Relaxed surfaces of ZnMo4C4Ti2Ge (P-6m2)

Miller indices refer to the conventional cell with roughly a = 3.0 Å, c = 18.3 Å. A slab's termination, or an adsorbate's site, needn't be the most stable one. Unless it was free, the lattice is the bulk crystal's, which may come from another functional.

A (0001) slab (4 C, 1 Ge, 4 Mo, 2 Ti and 1 Zn atoms), relaxed in r2SCAN with the first 9 atoms held:
12
Lattice="3.0062 0 0 -1.5031 2.6034 0 0 0 30.9807" pbc="T T F"
Mo 0 1.736 6.113
C 1.503 0.868 7.279
Ti 0 0 8.586
C 0 1.736 9.861
Mo 1.503 0.868 11.071
Ge 0 0 13.152
Mo 1.503 0.868 15.233
C 0 1.736 16.444
Ti 0 0 17.732
C 1.503 0.868 19.01
Mo 0 1.736 20.201
Zn 0 0 22.319

A (0001) slab with H added as an adsorbate (12 C, 3 Ge, 1 H, 12 Mo, 6 Ti and 3 Zn atoms), relaxed in r2SCAN with the first 27 atoms held:
37
Lattice="0 5.2068 0 -4.5092 2.6034 0 0 0 30.9807" pbc="T T F"
Zn 0 0 6.162
Zn -1.503 2.603 6.162
Zn -3.006 5.207 6.162
Mo -3.006 1.736 8.28
Mo 0 1.736 8.28
Mo -1.503 4.339 8.28
C -1.503 0.868 9.471
C -3.006 3.471 9.471
C 0 3.471 9.471
Ti 0 0 10.749
Ti -1.503 2.603 10.749
Ti -3.006 5.207 10.749
C -3.006 1.736 12.037
C 0 1.736 12.037
C -1.503 4.339 12.037
Mo -1.503 0.868 13.247
Mo -3.006 3.471 13.247
Mo 0 3.471 13.247
Ge 0 0 15.329
Ge -1.503 2.603 15.329
Ge -3.006 5.207 15.329
Mo -1.503 0.868 17.41
Mo -3.006 3.471 17.41
Mo 0 3.471 17.41
C -3.006 1.736 18.62
C 0 1.736 18.62
C -1.503 4.339 18.62
Ti 0 0 19.888
Ti -1.503 2.603 19.902
Ti -3.006 5.207 19.902
C -1.49 0.86 21.189
C -3.019 3.464 21.189
C 0 3.486 21.189
Mo -3.023 1.745 22.373
Mo 0 1.717 22.373
Mo -1.487 4.348 22.373
H 0 0 23.389

A (0001) slab with H added as an adsorbate (12 C, 3 Ge, 1 H, 12 Mo, 6 Ti and 3 Zn atoms), relaxed in r2SCAN with the first 27 atoms held:
37
Lattice="0 5.2068 0 -4.5092 2.6034 0 0 0 30.9807" pbc="T T F"
Zn 0 0 6.162
Zn -1.503 2.603 6.162
Zn -3.006 5.207 6.162
Mo -3.006 1.736 8.28
Mo 0 1.736 8.28
Mo -1.503 4.339 8.28
C -1.503 0.868 9.471
C -3.006 3.471 9.471
C 0 3.471 9.471
Ti 0 0 10.749
Ti -1.503 2.603 10.749
Ti -3.006 5.207 10.749
C -3.006 1.736 12.037
C 0 1.736 12.037
C -1.503 4.339 12.037
Mo -1.503 0.868 13.247
Mo -3.006 3.471 13.247
Mo 0 3.471 13.247
Ge 0 0 15.329
Ge -1.503 2.603 15.329
Ge -3.006 5.207 15.329
Mo -1.503 0.868 17.41
Mo -3.006 3.471 17.41
Mo 0 3.471 17.41
C -3.006 1.736 18.62
C 0 1.736 18.62
C -1.503 4.339 18.62
Ti 0 0.004 19.898
Ti -1.507 2.601 19.898
Ti -3.002 5.205 19.898
C -1.503 0.868 21.206
C -3.006 3.471 21.206
C 0 3.471 21.155
Mo 0 1.748 22.379
Mo -1.492 4.333 22.379
Mo -3.017 6.936 22.379
H 0 3.471 23.491

A (0001) slab (12 C, 3 Ge, 12 Mo, 6 Ti and 3 Zn atoms), relaxed in HSE06+D4 with the first 27 atoms held:
36
Lattice="0 5.2068 0 -4.5092 2.6034 0 0 0 30.9807" pbc="T T F"
Zn 0 0 6.162
Zn -1.503 2.603 6.162
Zn -3.006 5.207 6.162
Mo -3.006 1.736 8.28
Mo 0 1.736 8.28
Mo -1.503 4.339 8.28
C -1.503 0.868 9.471
C -3.006 3.471 9.471
C 0 3.471 9.471
Ti 0 0 10.749
Ti -1.503 2.603 10.749
Ti -3.006 5.207 10.749
C -3.006 1.736 12.037
C 0 1.736 12.037
C -1.503 4.339 12.037
Mo -1.503 0.868 13.247
Mo -3.006 3.471 13.247
Mo 0 3.471 13.247
Ge 0 0 15.329
Ge -1.503 2.603 15.329
Ge -3.006 5.207 15.329
Mo -1.503 0.868 17.41
Mo -3.006 3.471 17.41
Mo 0 3.471 17.41
C -3.006 1.736 18.62
C 0 1.736 18.62
C -1.503 4.339 18.62
Ti 0 0 19.862
Ti -1.503 2.603 19.862
Ti -3.006 5.207 19.862
C -1.503 0.868 21.148
C -3.006 3.471 21.148
C 0 3.471 21.148
Mo -3.006 1.736 22.297
Mo 0 1.736 22.297
Mo -1.503 4.339 22.297

A (0001) slab with H added as an adsorbate (12 C, 3 Ge, 1 H, 12 Mo, 6 Ti and 3 Zn atoms), relaxed in HSE06+D4 with the first 27 atoms held:
37
Lattice="0 5.2068 0 -4.5092 2.6034 0 0 0 30.9807" pbc="T T F"
Zn 0 0 6.162
Zn -1.503 2.603 6.162
Zn -3.006 5.207 6.162
Mo -3.006 1.736 8.28
Mo 0 1.736 8.28
Mo -1.503 4.339 8.28
C -1.503 0.868 9.471
C -3.006 3.471 9.471
C 0 3.471 9.471
Ti 0 0 10.749
Ti -1.503 2.603 10.749
Ti -3.006 5.207 10.749
C -3.006 1.736 12.037
C 0 1.736 12.037
C -1.503 4.339 12.037
Mo -1.503 0.868 13.247
Mo -3.006 3.471 13.247
Mo 0 3.471 13.247
Ge 0 0 15.329
Ge -1.503 2.603 15.329
Ge -3.006 5.207 15.329
Mo -1.503 0.868 17.41
Mo -3.006 3.471 17.41
Mo 0 3.471 17.41
C -3.006 1.736 18.62
C 0 1.736 18.62
C -1.503 4.339 18.62
Ti 0 0 19.846
Ti -1.503 2.603 19.866
Ti -3.006 5.207 19.866
C -1.489 0.86 21.129
C -3.02 3.463 21.129
C 0 3.487 21.129
Mo -3.029 1.749 22.299
Mo 0 1.71 22.299
Mo -1.481 4.352 22.299
H 0 0 23.295
